Relaxed crystal structures

Ba5PdHf4O14 (P4/m), relaxed in r2SCAN+rVV10:
{"group": "P4/m", "cell": {"a": 9.239, "c": 4.145}, "sites": [["Pd", "1a", 0, 0, 0], ["Hf", "4j", 0.199, 0.3967, 0], ["Ba", "4k", 0.2974, 0.0985, 0.5], ["Ba", "1d", 0.5, 0.5, 0.5], ["O", "4j", 0.0986, 0.1956, 0], ["O", "4j", 0.2987, 0.5979, 0], ["O", "2e", 0, 0.5, 0], ["O", "4k", 0.1991, 0.3977, 0.5]]}

BaPd3Hf4O12 (Im-3), relaxed in r2SCAN+rVV10:
{"group": "Im-3", "cell": {"a": 7.876}, "sites": [["Ba", "2a", 0, 0, 0], ["Pd", "6b", 0, 0.5, 0.5], ["Hf", "8c", 0.25, 0.25, 0.25], ["O", "24g", 0, 0.1747, 0.3042]]}

Ba6NiHf5O18 (R-3m), relaxed in r2SCAN+rVV10:
{"group": "R-3m", "cell": {"a": 5.885, "c": 43.664}, "sites": [["Ni", "3a", 0, 0, 0], ["Hf", "6c", 0, 0, 0.0595], ["Hf", "6c", 0, 0, 0.2215], ["Hf", "3b", 0, 0, 0.5], ["Ba", "6c", 0, 0, 0.3122], ["Ba", "6c", 0, 0, 0.4128], ["Ba", "6c", 0, 0, 0.1401], ["O", "18h", 0.15, 0.85, 0.0262], ["O", "18h", 0.8324, 0.1676, 0.0844], ["O", "18h", 0.5001, 0.4999, 0.1392]]}

Ba5PrCoHf5O18 (R3), relaxed in r2SCAN+rVV10:
{"group": "R3", "cell": {"a": 5.846, "c": 43.519}, "sites": [["Co", "3a", 0, 0, 0.0004], ["Hf", "3a", 0, 0, 0.0588], ["Hf", "3a", 0, 0, 0.9417], ["Hf", "3a", 0, 0, 0.2218], ["Hf", "3a", 0, 0, 0.7778], ["Hf", "3a", 0, 0, 0.4995], ["Ba", "3a", 0, 0, 0.3101], ["Pr", "3a", 0, 0, 0.6806], ["Ba", "3a", 0, 0, 0.411], ["Ba", "3a", 0, 0, 0.5852], ["Ba", "3a", 0, 0, 0.1396], ["Ba", "3a", 0, 0, 0.8599], ["O", "9b", 0.2282, 0.9281, 0.0264], ["O", "9b", 0.807, 0.1197, 0.9744], ["O", "9b", 0.7986, 0.1311, 0.0844], ["O", "9b", 0.191, 0.8561, 0.9166], ["O", "9b", 0.523, 0.5206, 0.1395], ["O", "9b", 0.4822, 0.4812, 0.8614]]}

K3BaCoHf4O12 (P3m1), relaxed in r2SCAN+rVV10:
{"group": "P3m1", "cell": {"a": 5.741, "c": 10.212}, "sites": [["Hf", "1b", "1/3", "2/3", 0.99], ["Hf", "1c", "2/3", "1/3", 0.0255], ["Co", "1b", "1/3", "2/3", 0.291], ["Hf", "1a", 0, 0, 0.4984], ["Hf", "1c", "2/3", "1/3", 0.7224], ["K", "1a", 0, 0, 0.1751], ["K", "1a", 0, 0, 0.8251], ["Ba", "1c", "2/3", "1/3", 0.3751], ["K", "1b", "1/3", "2/3", 0.6133], ["O", "3d", 0.4933, 0.5067, 0.1296], ["O", "3d", 0.1678, 0.8322, 0.378], ["O", "3d", 0.8328, 0.1672, 0.6184], ["O", "3d", 0.508, 0.492, 0.879]]}

K3BaCoHf4O12 (P3m1), relaxed in r2SCAN+rVV10:
{"group": "P3m1", "cell": {"a": 5.676, "c": 10.121}, "sites": [["Hf", "1b", "1/3", "2/3", 0.983], ["Hf", "1c", "2/3", "1/3", 0.0257], ["Hf", "1b", "1/3", "2/3", 0.2973], ["Co", "1a", 0, 0, 0.5048], ["Hf", "1c", "2/3", "1/3", 0.7128], ["K", "1a", 0, 0, 0.1856], ["K", "1a", 0, 0, 0.8156], ["Ba", "1c", "2/3", "1/3", 0.396], ["K", "1b", "1/3", "2/3", 0.6201], ["O", "3d", 0.4918, 0.5082, 0.1331], ["O", "3d", 0.1599, 0.8401, 0.3907], ["O", "3d", 0.8379, 0.1621, 0.6145], ["O", "3d", 0.5089, 0.4911, 0.879]]}

Ba12CoHf10TaO36 (R3m), relaxed in r2SCAN+rVV10:
{"group": "R3m", "cell": {"a": 5.881, "c": 86.631}, "sites": [["Co", "3a", 0, 0, 0.0003], ["Ta", "3a", 0, 0, 0.0291], ["Hf", "3a", 0, 0, 0.9707], ["Hf", "3a", 0, 0, 0.7224], ["Hf", "3a", 0, 0, 0.2775], ["Hf", "3a", 0, 0, 0.4163], ["Hf", "3a", 0, 0, 0.5835], ["Hf", "3a", 0, 0, 0.111], ["Hf", "3a", 0, 0, 0.8888], ["Hf", "3a", 0, 0, 0.8055], ["Hf", "3a", 0, 0, 0.1944], ["Hf", "3a", 0, 0, 0.4999], ["Ba", "3a", 0, 0, 0.6768], ["Ba", "3a", 0, 0, 0.3226], ["Ba", "3a", 0, 0, 0.3723], ["Ba", "3a", 0, 0, 0.628], ["Ba", "3a", 0, 0, 0.07], ["Ba", "3a", 0, 0, 0.9301], ["Ba", "3a", 0, 0, 0.764], ["Ba", "3a", 0, 0, 0.2361], ["Ba", "3a", 0, 0, 0.4583], ["Ba", "3a", 0, 0, 0.5418], ["Ba", "3a", 0, 0, 0.1528], ["Ba", "3a", 0, 0, 0.8473], ["O", "9b", 0.1512, 0.8488, 0.0145], ["O", "9b", 0.8481, 0.1519, 0.9871], ["O", "9b", 0.8373, 0.1627, 0.0418], ["O", "9b", 0.1677, 0.8323, 0.9579], ["O", "9b", 0.5006, 0.4994, 0.0691], ["O", "9b", 0.4992, 0.5008, 0.9302], ["O", "9b", 0.1664, 0.8336, 0.0968], ["O", "9b", 0.833, 0.167, 0.9025], ["O", "9b", 0.8329, 0.1671, 0.1246], ["O", "9b", 0.1663, 0.8337, 0.8746], ["O", "9b", 0.4996, 0.5004, 0.1524], ["O", "9b", 0.4996, 0.5004, 0.8468]]}

Ba14CoHf12TaO42 (P3m1), relaxed in r2SCAN+rVV10:
{"group": "P3m1", "cell": {"a": 5.883, "c": 33.686}, "sites": [["Co", "1a", 0, 0, 0.0007], ["Ta", "1a", 0, 0, 0.0747], ["Hf", "1c", "2/3", "1/3", 0.1433], ["Hf", "1b", "1/3", "2/3", 0.2134], ["Hf", "1a", 0, 0, 0.2854], ["Hf", "1c", "2/3", "1/3", 0.3569], ["Hf", "1b", "1/3", "2/3", 0.4283], ["Hf", "1a", 0, 0, 0.4998], ["Hf", "1c", "2/3", "1/3", 0.5712], ["Hf", "1b", "1/3", "2/3", 0.6426], ["Hf", "1a", 0, 0, 0.7141], ["Hf", "1c", "2/3", "1/3", 0.7862], ["Hf", "1b", "1/3", "2/3", 0.8565], ["Hf", "1a", 0, 0, 0.9247], ["Ba", "1c", "2/3", "1/3", 0.0259], ["Ba", "1b", "1/3", "2/3", 0.1], ["Ba", "1a", 0, 0, 0.1798], ["Ba", "1c", "2/3", "1/3", 0.2503], ["Ba", "1b", "1/3", "2/3", 0.3212], ["Ba", "1a", 0, 0, 0.3929], ["Ba", "1c", "2/3", "1/3", 0.4643], ["Ba", "1b", "1/3", "2/3", 0.5357], ["Ba", "1a", 0, 0, 0.6072], ["Ba", "1c", "2/3", "1/3", 0.6789], ["Ba", "1b", "1/3", "2/3", 0.7498], ["Ba", "1a", 0, 0, 0.8201], ["Ba", "1c", "2/3", "1/3", 0.9001], ["Ba", "1b", "1/3", "2/3", 0.9722], ["O", "3d", 0.1512, 0.8488, 0.0374], ["O", "3d", 0.8373, 0.1627, 0.1077], ["O", "3d", 0.5007, 0.4993, 0.1778], ["O", "3d", 0.1665, 0.8335, 0.249], ["O", "3d", 0.833, 0.167, 0.3205], ["O", "3d", 0.4997, 0.5003, 0.392], ["O", "3d", 0.1663, 0.8337, 0.4634], ["O", "3d", 0.833, 0.167, 0.5349], ["O", "3d", 0.4996, 0.5004, 0.6063], ["O", "3d", 0.1664, 0.8336, 0.6778], ["O", "3d", 0.8331, 0.1669, 0.7493], ["O", "3d", 0.4994, 0.5006, 0.8206], ["O", "3d", 0.1678, 0.8322, 0.8919], ["O", "3d", 0.8482, 0.1518, 0.9669]]}

Ba12CoHf10NbO36 (R3m), no spin, relaxed in r2SCAN+rVV10:
{"group": "R3m", "cell": {"a": 5.882, "c": 86.603}, "sites": [["Co", "3a", 0, 0, 0.0003], ["Nb", "3a", 0, 0, 0.0289], ["Hf", "3a", 0, 0, 0.9707], ["Hf", "3a", 0, 0, 0.7223], ["Hf", "3a", 0, 0, 0.2775], ["Hf", "3a", 0, 0, 0.4163], ["Hf", "3a", 0, 0, 0.5835], ["Hf", "3a", 0, 0, 0.111], ["Hf", "3a", 0, 0, 0.8888], ["Hf", "3a", 0, 0, 0.8054], ["Hf", "3a", 0, 0, 0.1943], ["Hf", "3a", 0, 0, 0.4999], ["Ba", "3a", 0, 0, 0.6768], ["Ba", "3a", 0, 0, 0.3225], ["Ba", "3a", 0, 0, 0.3723], ["Ba", "3a", 0, 0, 0.6279], ["Ba", "3a", 0, 0, 0.0698], ["Ba", "3a", 0, 0, 0.93], ["Ba", "3a", 0, 0, 0.764], ["Ba", "3a", 0, 0, 0.236], ["Ba", "3a", 0, 0, 0.4582], ["Ba", "3a", 0, 0, 0.5418], ["Ba", "3a", 0, 0, 0.1527], ["Ba", "3a", 0, 0, 0.8472], ["O", "9b", 0.1515, 0.8485, 0.0144], ["O", "9b", 0.8482, 0.1518, 0.9871], ["O", "9b", 0.8369, 0.1631, 0.0418], ["O", "9b", 0.1678, 0.8322, 0.9579], ["O", "9b", 0.5005, 0.4995, 0.069], ["O", "9b", 0.4993, 0.5007, 0.9302], ["O", "9b", 0.1664, 0.8336, 0.0968], ["O", "9b", 0.8331, 0.1669, 0.9025], ["O", "9b", 0.8329, 0.1671, 0.1246], ["O", "9b", 0.1663, 0.8337, 0.8746], ["O", "9b", 0.4996, 0.5004, 0.1524], ["O", "9b", 0.4996, 0.5004, 0.8468]]}

Ba12CoHf10NbO36 (R3m), relaxed in r2SCAN+rVV10:
{"group": "R3m", "cell": {"a": 5.877, "c": 86.726}, "sites": [["Co", "3a", 0, 0, 0.0002], ["Hf", "3a", 0, 0, 0.0291], ["Hf", "3a", 0, 0, 0.9706], ["Nb", "3a", 0, 0, 0.7223], ["Hf", "3a", 0, 0, 0.2775], ["Hf", "3a", 0, 0, 0.4164], ["Hf", "3a", 0, 0, 0.5835], ["Hf", "3a", 0, 0, 0.111], ["Hf", "3a", 0, 0, 0.8888], ["Hf", "3a", 0, 0, 0.8054], ["Hf", "3a", 0, 0, 0.1943], ["Hf", "3a", 0, 0, 0.4999], ["Ba", "3a", 0, 0, 0.6762], ["Ba", "3a", 0, 0, 0.3228], ["Ba", "3a", 0, 0, 0.3709], ["Ba", "3a", 0, 0, 0.6281], ["Ba", "3a", 0, 0, 0.0699], ["Ba", "3a", 0, 0, 0.9301], ["Ba", "3a", 0, 0, 0.764], ["Ba", "3a", 0, 0, 0.2361], ["Ba", "3a", 0, 0, 0.4584], ["Ba", "3a", 0, 0, 0.5419], ["Ba", "3a", 0, 0, 0.1529], ["Ba", "3a", 0, 0, 0.8473], ["O", "9b", 0.154, 0.846, 0.0142], ["O", "9b", 0.8478, 0.1522, 0.9868], ["O", "9b", 0.8291, 0.1709, 0.0432], ["O", "9b", 0.1672, 0.8328, 0.9576], ["O", "9b", 0.5052, 0.4948, 0.0693], ["O", "9b", 0.4987, 0.5013, 0.9299], ["O", "9b", 0.1668, 0.8332, 0.0966], ["O", "9b", 0.8327, 0.1673, 0.9022], ["O", "9b", 0.8328, 0.1672, 0.1243], ["O", "9b", 0.1659, 0.8341, 0.8743], ["O", "9b", 0.4993, 0.5007, 0.1521], ["O", "9b", 0.4992, 0.5008, 0.8466]]}

Ba6PtHf5O18 (R-3m), relaxed in r2SCAN:
{"group": "R-3m", "cell": {"a": 5.919, "c": 44.27}, "sites": [["Pt", "3a", 0, 0, 0], ["Hf", "6c", 0, 0, 0.0613], ["Hf", "6c", 0, 0, 0.2207], ["Hf", "3b", 0, 0, 0.5], ["Ba", "6c", 0, 0, 0.312], ["Ba", "6c", 0, 0, 0.4129], ["Ba", "6c", 0, 0, 0.1406], ["O", "18h", 0.1558, 0.8442, 0.0287], ["O", "18h", 0.8329, 0.1671, 0.0855], ["O", "18h", 0.5005, 0.4995, 0.1396]]}

Ba8PtHf7O24 (P-3m1), relaxed in r2SCAN+rVV10:
{"group": "P-3m1", "cell": {"a": 5.896, "c": 19.512}, "sites": [["Pt", "1a", 0, 0, 0], ["Hf", "2c", 0, 0, 0.1384], ["Hf", "2d", "1/3", "2/3", 0.7454], ["Hf", "2d", "1/3", "2/3", 0.3755], ["Hf", "1b", 0, 0, 0.5], ["Ba", "2d", "1/3", "2/3", 0.9513], ["Ba", "2d", "1/3", "2/3", 0.1791], ["Ba", "2c", 0, 0, 0.3183], ["Ba", "2d", "1/3", "2/3", 0.5606], ["O", "6i", 0.1567, 0.8433, 0.0646], ["O", "6i", 0.8328, 0.1672, 0.193], ["O", "6i", 0.5004, 0.4996, 0.3154], ["O", "6i", 0.1666, 0.8334, 0.4382]]}

Ba8PtHf7O24 (P-3m1), relaxed in r2SCAN:
{"group": "P-3m1", "cell": {"a": 5.916, "c": 19.576}, "sites": [["Pt", "1a", 0, 0, 0], ["Hf", "2c", 0, 0, 0.1387], ["Hf", "2d", "1/3", "2/3", 0.7452], ["Hf", "2d", "1/3", "2/3", 0.3756], ["Hf", "1b", 0, 0, 0.5], ["Ba", "2d", "1/3", "2/3", 0.9518], ["Ba", "2d", "1/3", "2/3", 0.1793], ["Ba", "2c", 0, 0, 0.3185], ["Ba", "2d", "1/3", "2/3", 0.5606], ["O", "6i", 0.1558, 0.8442, 0.0648], ["O", "6i", 0.8328, 0.1672, 0.1933], ["O", "6i", 0.5004, 0.4996, 0.3156], ["O", "6i", 0.1666, 0.8334, 0.4383]]}

K4PtHf4O12 (P-3m1), relaxed in r2SCAN:
{"group": "P-3m1", "cell": {"a": 5.728, "c": 10.19}, "sites": [["Pt", "1b", 0, 0, 0.5], ["Hf", "2d", "1/3", "2/3", 0.9763], ["Hf", "2d", "1/3", "2/3", 0.2888], ["K", "2c", 0, 0, 0.1809], ["K", "2d", "1/3", "2/3", 0.6113], ["O", "6i", 0.4902, 0.5098, 0.1254], ["O", "6i", 0.1625, 0.8375, 0.3829]]}

Ba8PtHf7O24 (C2/m), no spin, relaxed in r2SCAN+rVV10:
{"group": "C2/m", "cell": {"a": 10.208, "b": 5.894, "c": 19.508, "beta": 90.48}, "sites": [["Ba", "4i", 0.0032, 0, 0.6816], ["Ba", "4i", 0.3263, 0, 0.1792], ["Ba", "4i", 0.3342, 0, 0.5604], ["Ba", "4i", 0.3346, 0, 0.9512], ["Pt", "2a", 0, 0, 0], ["Hf", "2c", 0, 0, 0.5], ["Hf", "4i", 0.0086, 0, 0.8614], ["Hf", "4i", 0.3317, 0, 0.3753], ["Hf", "4i", 0.3382, 0, 0.7455], ["O", "4i", 0.1524, 0, 0.0682], ["O", "4i", 0.161, 0, 0.4346], ["O", "4i", 0.1834, 0, 0.8138], ["O", "4i", 0.4953, 0, 0.679], ["O", "8j", 0.0686, 0.2503, 0.1965], ["O", "8j", 0.0814, 0.2353, 0.9369], ["O", "8j", 0.0894, 0.2495, 0.56], ["O", "8j", 0.2465, 0.25, 0.6876]]}

Ra4Ba4PtHf7O24 (P-3m1), relaxed in r2SCAN:
{"group": "P-3m1", "cell": {"a": 5.955, "c": 19.635}, "sites": [["Pt", "1a", 0, 0, 0], ["Hf", "2c", 0, 0, 0.1401], ["Hf", "2d", "1/3", "2/3", 0.7436], ["Hf", "2d", "1/3", "2/3", 0.3766], ["Hf", "1b", 0, 0, 0.5], ["Ra", "2d", "1/3", "2/3", 0.9492], ["Ra", "2d", "1/3", "2/3", 0.1817], ["Ba", "2c", 0, 0, 0.3195], ["Ba", "2d", "1/3", "2/3", 0.5603], ["O", "6i", 0.153, 0.847, 0.066], ["O", "6i", 0.8331, 0.1669, 0.1952], ["O", "6i", 0.5007, 0.4993, 0.317], ["O", "6i", 0.1666, 0.8334, 0.4387]]}

Ra3Ba4AcCoHf7O24 (P3), relaxed in r2SCAN:
{"group": "P3", "cell": {"a": 5.928, "c": 19.396}, "sites": [["Co", "1a", 0, 0, 0.0017], ["Hf", "1a", 0, 0, 0.1352], ["Hf", "1c", "2/3", "1/3", 0.2538], ["Hf", "1b", "1/3", "2/3", 0.3738], ["Hf", "1a", 0, 0, 0.4994], ["Hf", "1c", "2/3", "1/3", 0.6246], ["Hf", "1b", "1/3", "2/3", 0.7468], ["Hf", "1a", 0, 0, 0.8667], ["Ra", "1c", "2/3", "1/3", 0.0455], ["Ac", "1b", "1/3", "2/3", 0.1618], ["Ba", "1a", 0, 0, 0.3173], ["Ba", "1c", "2/3", "1/3", 0.4392], ["Ba", "1b", "1/3", "2/3", 0.5608], ["Ba", "1a", 0, 0, 0.6837], ["Ra", "1c", "2/3", "1/3", 0.8213], ["Ra", "1b", "1/3", "2/3", 0.9483], ["O", "3d", 0.1704, 0.859, 0.0671], ["O", "3d", 0.7678, 0.1028, 0.1919], ["O", "3d", 0.5314, 0.5294, 0.3135], ["O", "3d", 0.1508, 0.8173, 0.4367], ["O", "3d", 0.8424, 0.1758, 0.561], ["O", "3d", 0.4933, 0.4944, 0.6847], ["O", "3d", 0.1715, 0.8365, 0.8087], ["O", "3d", 0.8449, 0.1407, 0.9412]]}

Ra4Ba4PtHf7O24 (P-3m1), relaxed in r2SCAN+rVV10:
{"group": "P-3m1", "cell": {"a": 5.934, "c": 19.567}, "sites": [["Pt", "1a", 0, 0, 0], ["Hf", "2c", 0, 0, 0.1398], ["Hf", "2d", "1/3", "2/3", 0.7438], ["Hf", "2d", "1/3", "2/3", 0.3766], ["Hf", "1b", 0, 0, 0.5], ["Ra", "2d", "1/3", "2/3", 0.949], ["Ra", "2d", "1/3", "2/3", 0.1815], ["Ba", "2c", 0, 0, 0.3193], ["Ba", "2d", "1/3", "2/3", 0.5604], ["O", "6i", 0.1538, 0.8462, 0.0659], ["O", "6i", 0.833, 0.167, 0.1949], ["O", "6i", 0.5007, 0.4993, 0.3169], ["O", "6i", 0.1666, 0.8334, 0.4387]]}

Ra4Ba4PtHf7O24 (P-43m), relaxed in r2SCAN+rVV10:
{"group": "P-43m", "cell": {"a": 8.332}, "sites": [["Pt", "1a", 0, 0, 0], ["Hf", "3d", 0.5, 0, 0], ["Hf", "3c", 0, 0.5, 0.5], ["Hf", "1b", 0.5, 0.5, 0.5], ["Ra", "4e", 0.2482, 0.2482, 0.2482], ["Ba", "4e", 0.7523, 0.7523, 0.7523], ["O", "6f", 0.2468, 0, 0], ["O", "6g", 0.2495, 0.5, 0.5], ["O", "12h", 0.2494, 0.5, 0]]}

Ra4Ba4PtHf7O24 (P3m1), relaxed in r2SCAN+rVV10:
{"group": "P3m1", "cell": {"a": 5.94, "c": 19.495}, "sites": [["Pt", "1a", 0, 0, 0.0678], ["Hf", "1c", "2/3", "1/3", 0.1861], ["Hf", "1b", "1/3", "2/3", 0.3037], ["Hf", "1a", 0, 0, 0.4227], ["Hf", "1a", 0, 0, 0.5707], ["Hf", "1b", "1/3", "2/3", 0.6903], ["Hf", "1c", "2/3", "1/3", 0.8087], ["Hf", "1a", 0, 0, 0.9279], ["Ra", "1c", "2/3", "1/3", 0.0023], ["Ba", "1b", "1/3", "2/3", 0.1109], ["Ba", "1a", 0, 0, 0.2407], ["Ra", "1c", "2/3", "1/3", 0.38], ["Ra", "1b", "1/3", "2/3", 0.4959], ["Ra", "1c", "2/3", "1/3", 0.6106], ["Ba", "1a", 0, 0, 0.7489], ["Ba", "1b", "1/3", "2/3", 0.8808], ["O", "3d", 0.1539, 0.8461, 0.0018], ["O", "3d", 0.8351, 0.1649, 0.1259], ["O", "3d", 0.5011, 0.4989, 0.2465], ["O", "3d", 0.1689, 0.8311, 0.369], ["O", "3d", 0.8484, 0.1516, 0.4983], ["O", "3d", 0.1675, 0.8325, 0.6286], ["O", "3d", 0.4982, 0.5018, 0.7521], ["O", "3d", 0.8324, 0.1676, 0.8728]]}
